Relaxed crystal structures

SrPb4Se5 (I4/m), relaxed in r2SCAN+rVV10:
{"group": "I4/m", "cell": {"a": 9.753, "c": 6.159}, "sites": [["Pb", "8h", 0.4001, 0.1995, 0], ["Sr", "2a", 0, 0, 0], ["Se", "2b", 0, 0, 0.5], ["Se", "8h", 0.1001, 0.3011, 0]]}

Sb4TeSe5 (R3m), relaxed in r2SCAN+rVV10:
{"group": "R3m", "cell": {"a": 4.073, "c": 58.731}, "sites": [["Se", "3a", 0, 0, 0], ["Sb", "3a", 0, 0, 0.6984], ["Te", "3a", 0, 0, 0.3954], ["Se", "3a", 0, 0, 0.1132], ["Sb", "3a", 0, 0, 0.806], ["Se", "3a", 0, 0, 0.5041], ["Sb", "3a", 0, 0, 0.2026], ["Se", "3a", 0, 0, 0.8952], ["Se", "3a", 0, 0, 0.6095], ["Sb", "3a", 0, 0, 0.3019]]}

SnGe4Se5 (R3m), relaxed in r2SCAN+rVV10:
{"group": "R3m", "cell": {"a": 3.964, "c": 52.493}, "sites": [["Sn", "3a", 0, 0, 0], ["Se", "3a", 0, 0, 0.6968], ["Ge", "3a", 0, 0, 0.4027], ["Se", "3a", 0, 0, 0.0947], ["Ge", "3a", 0, 0, 0.8006], ["Se", "3a", 0, 0, 0.4926], ["Ge", "3a", 0, 0, 0.1987], ["Se", "3a", 0, 0, 0.8907], ["Ge", "3a", 0, 0, 0.5966], ["Se", "3a", 0, 0, 0.2887]]}

CaSn4Se5 (R-3m), relaxed in r2SCAN+rVV10:
{"group": "R-3m", "cell": {"a": 4.232, "c": 52.05}, "sites": [["Ca", "3a", 0, 0, 0], ["Se", "6c", 0, 0, 0.301], ["Sn", "6c", 0, 0, 0.4001], ["Se", "6c", 0, 0, 0.1], ["Sn", "6c", 0, 0, 0.1999], ["Se", "3b", 0, 0, 0.5]]}

Sb4Se5S (R-3m), relaxed in r2SCAN+rVV10:
{"group": "R-3m", "cell": {"a": 4.007, "c": 57.535}, "sites": [["S", "3a", 0, 0, 0], ["Sb", "6c", 0, 0, 0.3029], ["Sb", "6c", 0, 0, 0.1995], ["Se", "6c", 0, 0, 0.3908], ["Se", "6c", 0, 0, 0.1068], ["Se", "3b", 0, 0, 0.5]]}

CaPb4Se5 (I4/mmm), relaxed in r2SCAN+rVV10:
{"group": "I4/mmm", "cell": {"a": 4.316, "c": 30.541}, "sites": [["Ca", "2a", 0, 0, 0], ["Se", "4e", 0, 0, 0.097], ["Pb", "4e", 0, 0, 0.1997], ["Se", "4e", 0, 0, 0.2995], ["Pb", "4e", 0, 0, 0.4011], ["Se", "2b", 0, 0, 0.5]]}

CaPb4Se5 (P4/nmm), relaxed in r2SCAN+rVV10:
{"group": "P4/nmm", "origin": 2, "cell": {"a": 4.316, "c": 30.511}, "sites": [["Ca", "2c", 0.25, 0.25, 0.0488], ["Se", "2c", 0.25, 0.25, 0.1454], ["Pb", "2c", 0.25, 0.25, 0.2482], ["Se", "2c", 0.25, 0.25, 0.3484], ["Pb", "2c", 0.25, 0.25, 0.4497], ["Se", "2c", 0.25, 0.25, 0.5501], ["Pb", "2c", 0.25, 0.25, 0.6513], ["Se", "2c", 0.25, 0.25, 0.7514], ["Pb", "2c", 0.25, 0.25, 0.8529], ["Se", "2c", 0.25, 0.25, 0.9524]]}

CaPb4Se5 (R-3m), relaxed in r2SCAN+rVV10:
{"group": "R-3m", "cell": {"a": 4.309, "c": 53.062}, "sites": [["Ca", "3a", 0, 0, 0], ["Se", "6c", 0, 0, 0.3024], ["Pb", "6c", 0, 0, 0.3988], ["Se", "6c", 0, 0, 0.0992], ["Pb", "6c", 0, 0, 0.2004], ["Se", "3b", 0, 0, 0.5]]}
